Relaxed crystal structures

Sc3In5 (Cmmm), relaxed in r2SCAN:
{"group": "Cmmm", "cell": {"a": 8.932, "b": 8.972, "c": 4.492}, "sites": [["Sc", "2a", 0, 0, 0], ["Sc", "4j", 0, 0.2678, 0.5], ["In", "2b", 0.5, 0, 0], ["In", "4e", 0.25, 0.25, 0], ["In", "4h", 0.2325, 0, 0.5]]}

ScIn7 (Fm-3m), relaxed in r2SCAN:
{"group": "Fm-3m", "cell": {"a": 9.237}, "sites": [["Sc", "4a", 0, 0, 0], ["In", "4b", 0.5, 0.5, 0.5], ["In", "24d", 0, 0.25, 0.25]]}

ScIn7 (P4/mmm), relaxed in r2SCAN:
{"group": "P4/mmm", "cell": {"a": 4.456, "c": 9.901}, "sites": [["Sc", "1a", 0, 0, 0], ["In", "1c", 0.5, 0.5, 0], ["In", "4i", 0, 0.5, 0.2371], ["In", "1b", 0, 0, 0.5], ["In", "1d", 0.5, 0.5, 0.5]]}

Sc2Al (P63/mmc), relaxed in revTPSS:
{"group": "P6_3/mmc", "cell": {"a": 4.868, "c": 6.122}, "sites": [["Sc", "2a", 0, 0, 0], ["Sc", "2c", "1/3", "2/3", 0.25], ["Al", "2d", "1/3", "2/3", 0.75]]}

LaIn5 (Cmmm), relaxed in r2SCAN:
{"group": "Cmmm", "cell": {"a": 4.817, "b": 13.458, "c": 4.945}, "sites": [["La", "2a", 0, 0, 0], ["In", "2c", 0.5, 0, 0.5], ["In", "4i", 0, 0.3198, 0], ["In", "4j", 0, 0.1703, 0.5]]}

Sc5Al (Cmmm), relaxed in r2SCAN:
{"group": "Cmmm", "cell": {"a": 4.49, "b": 13.814, "c": 4.45}, "sites": [["Sc", "2a", 0, 0, 0], ["Sc", "4i", 0, 0.3353, 0], ["Sc", "4j", 0, 0.1583, 0.5], ["Al", "2c", 0.5, 0, 0.5]]}

Sc5Al (P21/m), relaxed in r2SCAN:
{"group": "P2_1/m", "cell": {"a": 6.354, "b": 5.121, "c": 9.685, "beta": 119.45}, "sites": [["Al", "2e", 0.1692, 0.25, 0.8917], ["Sc", "2e", 0.6803, 0.25, 0.9015], ["Sc", "2e", 0.1782, 0.25, 0.5738], ["Sc", "2e", 0.67, 0.25, 0.5571], ["Sc", "2e", 0.1564, 0.25, 0.219], ["Sc", "2e", 0.6615, 0.25, 0.211]]}

ScIn3 (I4/mmm), relaxed in r2SCAN:
{"group": "I4/mmm", "cell": {"a": 4.338, "c": 9.757}, "sites": [["Sc", "2a", 0, 0, 0], ["In", "2b", 0, 0, 0.5], ["In", "4d", 0, 0.5, 0.25]]}
